Relaxed surfaces of YBi3O6 (Ia-3)

Miller indices refer to the conventional cell with roughly a = 11.0 Å. A slab's termination, or an adsorbate's site, needn't be the most stable one. Unless it was free, the lattice is the bulk crystal's, which may come from another functional.

A (321) slab (48 Bi, 96 O and 16 Y atoms), relaxed in r2SCAN with the first 69 atoms held:
160
Lattice="9.5022 0 0 -3.1674 23.7026 0 0 0 28.6488" pbc="T T F"
O 0.901 6.568 12.017
O 2.482 12.496 12.02
Bi 1.756 4.472 12.241
Bi 7.746 10.628 12.161
Bi 4.924 16.323 12.241
O -0.465 22.605 12.202
O 4.068 5.061 12.403
O -2.052 16.245 12.352
O 2.702 16.594 12.65
Bi 1.756 22.387 12.64
O 4.283 22.522 12.652
O 5.434 10.782 12.753
O 2.482 20.113 12.783
O 7.451 2.713 12.931
O 2.702 2.281 13.084
Bi 4.924 2.77 13.054
O 3.853 8.059 13.135
Y 1.584 8.465 13.134
O -0.686 8.871 13.133
Y 4.751 20.317 13.134
Bi -1.756 14.16 13.214
O 0.465 14.65 13.184
O 5.219 14.218 13.337
O 7.235 6.148 13.515
O -2.482 20.52 13.485
O 0.465 0.337 13.618
O 5.219 18.111 13.616
Bi -1.756 18.246 13.628
O 5.219 0.685 13.916
O -0.901 11.869 13.865
Bi 7.746 0.608 14.027
Bi 1.411 12.459 14.027
Bi 4.924 6.303 14.106
O 0.465 18.028 14.066
O 0.686 4.435 14.248
O 2.267 10.363 14.25
Bi -1.411 22.24 14.52
Y 7.918 4.233 14.6
Y 1.584 16.084 14.6
Bi 4.579 9.928 14.68
O 0.901 21.805 14.95
O 5.649 4.031 14.952
Bi 1.411 2.162 15.094
O 2.702 14.14 15.134
Bi 8.091 7.858 15.174
Bi 1.756 19.709 15.174
O 1.116 7.78 15.285
O 4.068 20.298 15.336
O 5.869 8.128 15.582
Bi 4.924 13.922 15.573
O 7.451 14.057 15.584
O 8.602 2.317 15.685
O 5.649 11.647 15.715
O -2.052 17.95 15.864
O 2.702 17.518 16.017
Bi 4.924 18.007 15.986
Y 4.751 0 16.066
O 2.482 0.406 16.065
Bi 1.411 5.695 16.146
O 3.633 6.184 16.116
Y -1.584 11.851 16.066
O 3.853 23.297 16.067
O 8.386 5.753 16.269
O 0.686 12.055 16.417
O -2.267 21.386 16.447
O -1.116 9.646 16.548
Bi 1.411 9.781 16.56
O 0.465 15.574 16.55
O 2.267 3.404 16.797
O 0.875 23.071 7.637
Bi -1.094 23.255 8.358
O 3.848 21.409 8.472
Bi 5.287 15.535 8.815
Y 1.674 21.481 8.849
O 7.286 15.136 9.133
Bi 4.346 19.465 9.147
Bi 5.012 1.221 9.278
O -0.562 21.385 9.268
Bi -1.393 12.81 9.439
O 2.881 0.92 9.749
O 2.309 19.407 9.739
O 2.246 4.997 9.948
Bi 1.687 7.008 9.934
O 0.356 13.733 9.923
O 3.757 7.236 9.994
O 5.666 17.246 9.982
O 7.322 1.211 10.133
O 4.161 11.222 10.116
Bi 1.928 11.287 10.23
Y 4.521 5.112 10.326
O -2.654 23.125 10.339
O -0.432 11.113 10.403
O 4.423 14.592 10.426
Y -1.516 16.892 10.368
Bi 4.66 22.803 10.397
O 2.095 23.022 10.357
O 0.591 16.562 10.496
O 4.946 2.878 10.603
O 6.584 5.522 10.568
Bi 7.897 3.114 10.87
O 5.173 20.227 10.898
O 1.942 9.353 11.106
Bi -1.732 21.05 11.113
O 6.633 8.584 11.216
Bi 4.526 9.104 11.167
O 7.026 12.992 11.247
Bi 1.619 14.848 11.221
O -0.835 18.905 11.22
O 0.405 2.713 11.328
Bi 7.836 6.915 11.552
Y 4.782 12.648 11.634
Bi 1.413 18.416 11.644
Y 1.604 0.906 11.7
O 5.305 15.919 16.795
O 3.702 9.702 16.863
Bi -1.731 15.847 16.959
Bi 4.906 21.593 16.962
Bi 4.57 4.064 17.142
O 0.729 19.774 17.265
Bi 1.796 13.88 17.386
O 5.081 1.756 17.474
Y 4.738 7.625 17.575
Y -1.685 19.526 17.599
O 3.986 13.445 17.702
O 5.58 19.253 17.822
O 5.9 5.743 17.87
Bi 7.808 1.543 17.994
Bi 1.52 17.445 18.049
Bi 5.086 11.136 18.058
O 7.124 11.734 18.082
O 1.005 22.802 18.072
Bi -1.36 23.127 18.1
Bi 7.946 5.478 18.389
O 1.075 5.601 18.509
O 5.998 9.221 18.482
O 5.794 23.405 18.55
O 1.016 9.082 18.587
O 2.631 15.706 18.614
Bi 8.091 9.558 18.765
Y 4.753 15.291 18.793
O -1.277 17.609 18.776
O 3.63 21.298 18.791
O 9.074 2.944 18.862
Y 1.663 3.355 18.872
O 8.298 7.447 18.927
O 7.053 14.955 19.004
O 3.334 7.363 19.118
Bi 1.136 20.917 19.072
O -1.055 20.987 19.112
O 2.239 1.249 19.213
O 3.9 3.555 19.294
O 2.518 18.712 19.404
Bi 4.457 1.485 19.519
Bi 1.432 7.349 19.723
O 6.71 0.932 19.868
Bi 4.52 19.374 19.932
O 5.434 16.867 20.201
Y 4.522 22.748 20.197
Bi -2.053 16.497 20.361
O 4.717 20.996 21.326
